Relaxed point defects in SiZn2Se4 (I-4)

Each is one defect in a periodic cell, named by the atoms that it adds and removes. Nearby atoms may have rearranged, and its site needn't be the most stable one. Unless it was free, the lattice is the bulk crystal's, which may come from another functional.

One Se vacancy (Se35Si9Zn18), relaxed in HSE06:
62
Lattice="0 0 11.1136 8.1728 8.1728 -5.5568 -8.1728 8.1728 5.5568" pbc="T T T"
Se 6.75 6.996 -4.045
Se 4.248 6.788 -1.378
Se 6.6 9.503 -1.444
Zn 2.741 8.186 0.033
Si 0.026 10.92 0.034
Si 0.036 5.416 0.055
Si 5.512 5.521 0.051
Si -0.039 0.346 0.423
Se 1.387 6.626 1.443
Se -1.343 9.731 1.432
Se 4.13 9.721 1.416
Se -1.268 4.175 1.466
Se 4.175 4.33 1.501
Se 1.372 12.099 1.459
Zn 0.051 2.221 2.344
Zn 0.015 8.184 2.793
Zn -0.01 13.652 2.795
Zn 5.473 8.218 2.864
Se 1.473 3.813 3.975
Se -1.529 6.812 4.145
Se -3.831 9.513 4.144
Se -3.939 4.126 4.181
Se 3.908 6.812 4.162
Se 1.558 9.543 4.157
Se -1.526 12.295 4.202
Se 3.889 12.32 4.166
Zn -5.033 11.236 5.317
Zn 0.051 5.32 5.411
Si -2.712 2.733 5.529
Zn -0.016 0.061 5.564
Zn -5.472 5.522 5.621
Si -2.656 8.176 5.602
Si 2.718 8.166 5.571
Zn 0.042 10.928 5.575
Zn 5.383 10.954 5.586
Se -1.351 3.918 6.935
Se 1.345 6.9 6.897
Se 1.384 1.55 6.975
Se -4.052 7.052 7.017
Se -1.296 9.37 6.993
Se 4.04 9.368 6.999
Se 1.361 12.494 6.991
Se -1.321 14.874 7.023
Zn 2.737 5.429 8.297
Zn -2.697 5.457 8.338
Zn -2.644 10.886 8.397
Zn 2.706 10.933 8.361
Se 1.229 4.035 9.744
Se -6.646 6.861 9.714
Se -4.203 9.487 9.694
Se 1.195 9.55 9.738
Se -1.126 12.295 9.728
Se -1.234 1.415 9.838
Se -1.146 6.766 9.755
Si -5.456 5.508 11.135
Si -5.445 10.849 11.054
Zn -2.68 13.662 11.129
Zn -2.693 8.154 11.162
Se -4.097 12.075 12.454
Se -4.104 6.654 12.584
Zn -5.517 8.179 13.978
Se -7.009 7.101 15.601
